Relaxed point defects in Al2Te3 (Cc)

Each is one defect in a periodic cell, named by the atoms that it adds and removes. Nearby atoms may have rearranged, and its site needn't be the most stable one. Unless it was free, the lattice is the bulk crystal's, which may come from another functional.

Sb in place of one Te atom (Al20SbTe29, charge -1), relaxed in r2SCAN+rVV10:
50
Lattice="-8.6011 0 -6.9302 6.344 -10.9382 0.0271 -10.4308 -3.6461 6.8488" pbc="T T T"
Al -2.193 -10.251 -4.335
Al -4.266 -6.788 -4.277
Al -8.544 -6.596 -4.347
Al -10.621 -3.159 -4.303
Te -4.406 -4.217 -3.552
Te -4.417 -11.522 -3.542
Te -6.475 -8.039 -3.502
Te -6.475 -0.735 -3.503
Te -8.506 -4.251 -3.375
Te -2.172 -7.9 -3.346
Al -4.219 -11.667 -0.881
Al -12.636 -11.462 -0.861
Al -10.586 -7.992 -0.897
Al 2.141 -7.997 -0.86
Al -16.817 -4.294 -0.922
Al -4.218 -4.335 -0.898
Al 0.051 -11.413 -0.83
Al -6.277 -7.79 -0.835
Al -12.72 -4.055 -0.831
Al 0.067 -4.132 -0.821
Te -12.783 -14.023 -0.135
Sb -8.515 -13.665 -0.122
Te -6.413 -10.353 -0.102
Te -14.831 -10.192 -0.087
Te -12.753 -6.672 -0.125
Te -0.061 -6.705 -0.075
Te -8.491 -6.569 -0.061
Te -6.411 -3.048 -0.112
Te -10.518 -10.354 0.049
Te -2.164 -10.195 -0.044
Te -16.872 -6.681 0.03
Te -10.491 -3.082 0.034
Te -2.147 -2.91 -0.037
Te -4.171 -6.684 0.09
Te 2.144 -10.333 0.162
Al -8.348 -14.106 2.46
Al -12.61 -6.569 2.523
Al -2.02 -10.45 2.616
Al -6.305 -10.247 2.565
Al -8.358 -6.791 2.608
Al -6.288 -2.976 2.556
Te -8.52 -4.229 3.324
Te -4.228 -11.693 3.394
Te -8.493 -11.532 3.356
Te -10.565 -8.054 3.363
Te -2.155 -7.88 3.366
Te -4.213 -4.398 3.394
Te 0.086 -11.543 3.529
Te -6.248 -7.891 3.529
Te -12.659 -4.26 3.571

Sb in place of one Te atom (Al20SbTe29, charge +1), relaxed in r2SCAN+rVV10:
50
Lattice="-8.6011 0 -6.9302 6.344 -10.9382 0.0271 -10.4308 -3.6461 6.8488" pbc="T T T"
Al -2.167 -10.197 -4.367
Al -4.235 -6.739 -4.283
Al -10.87 -2.951 -4.346
Al -8.609 -6.489 -4.122
Te -4.466 -11.344 -3.564
Te -6.496 -7.918 -3.476
Te -4.427 -4.162 -3.532
Te -6.444 -0.72 -3.542
Te -2.165 -7.873 -3.319
Te -8.838 -3.991 -3.045
Al -16.91 -4.35 -0.963
Al -12.679 -4.287 -0.959
Al -4.121 -11.739 -0.937
Al -12.625 -11.468 -0.884
Al -10.575 -8.088 -0.876
Al -4.217 -4.386 -0.884
Al 0.09 -11.409 -0.845
Al 2.119 -7.964 -0.813
Al -6.202 -7.914 -0.809
Al 0.04 -4.113 -0.808
Sb -10.195 -3.449 -0.416
Te -12.781 -14.029 -0.166
Te -12.815 -6.849 -0.154
Te -14.818 -2.911 -0.177
Te -6.347 -10.496 -0.088
Te -14.816 -10.198 -0.095
Te -2.122 -10.185 -0.076
Te -6.382 -3.043 -0.122
Te -2.18 -2.876 -0.071
Te 2.244 -10.366 0.019
Te -8.436 -6.735 -0.034
Te -10.496 -10.441 0.07
Te -16.885 -6.697 0.067
Te -4.127 -6.738 0.092
Te -0.05 -6.62 0.117
Al -8.358 -14.009 2.53
Al -12.632 -6.562 2.483
Al -6.363 -2.914 2.533
Al -1.973 -10.401 2.58
Al -6.287 -10.236 2.568
Al -8.372 -6.818 2.637
Te -12.401 -4.068 3.081
Te -4.334 -4.419 3.292
Te -8.545 -4.237 3.311
Te -4.183 -11.641 3.366
Te -8.528 -11.459 3.362
Te -10.604 -8.041 3.386
Te -2.194 -7.843 3.403
Te 0.105 -11.507 3.539
Te -6.244 -7.882 3.532

Sb in place of one Te atom (Al20SbTe29, atomic moments summing to 0.4 μB), relaxed in r2SCAN+rVV10:
50
Lattice="-8.6011 0 -6.9302 6.344 -10.9382 0.0271 -10.4308 -3.6461 6.8488" pbc="T T T"
Al -2.186 -10.235 -4.337
Al -4.255 -6.784 -4.291
Al -8.551 -6.543 -4.305
Al -10.67 -3.098 -4.327
Te -4.415 -4.206 -3.551
Te -4.416 -11.477 -3.541
Te -6.483 -8.006 -3.517
Te -6.458 -0.742 -3.52
Te -2.162 -7.887 -3.345
Te -8.616 -4.198 -3.26
Al -4.173 -11.701 -0.87
Al -12.618 -11.454 -0.892
Al -10.576 -8.022 -0.917
Al 2.134 -7.994 -0.863
Al -16.886 -4.361 -0.935
Al -4.219 -4.354 -0.895
Al -12.602 -4.18 -0.88
Al 0.062 -11.412 -0.825
Al -6.268 -7.822 -0.848
Al 0.053 -4.136 -0.829
Te -12.801 -6.779 -0.16
Te -12.757 -14.017 -0.147
Te -6.392 -10.389 -0.109
Te -14.821 -10.207 -0.106
Te -2.133 -10.154 -0.064
Te -8.483 -6.606 -0.062
Te -6.405 -3.046 -0.109
Te -14.822 -2.913 -0.121
Te -2.155 -2.895 -0.066
Te -10.503 -10.377 0.047
Te -0.055 -6.688 -0.041
Te 2.214 -10.365 0.062
Te -16.879 -6.712 0.059
Te -4.175 -6.701 0.092
Sb -10.367 -3.194 0.064
Al -6.284 -10.23 2.541
Al -12.626 -6.596 2.486
Al -8.351 -14.067 2.565
Al -1.986 -10.422 2.585
Al -8.355 -6.802 2.599
Al -6.298 -2.938 2.551
Te -8.504 -11.501 3.326
Te -12.506 -4.187 3.339
Te -8.503 -4.235 3.346
Te -4.203 -11.667 3.361
Te -10.57 -8.045 3.36
Te -2.155 -7.861 3.355
Te -4.246 -4.392 3.367
Te 0.099 -11.525 3.547
Te -6.254 -7.89 3.537
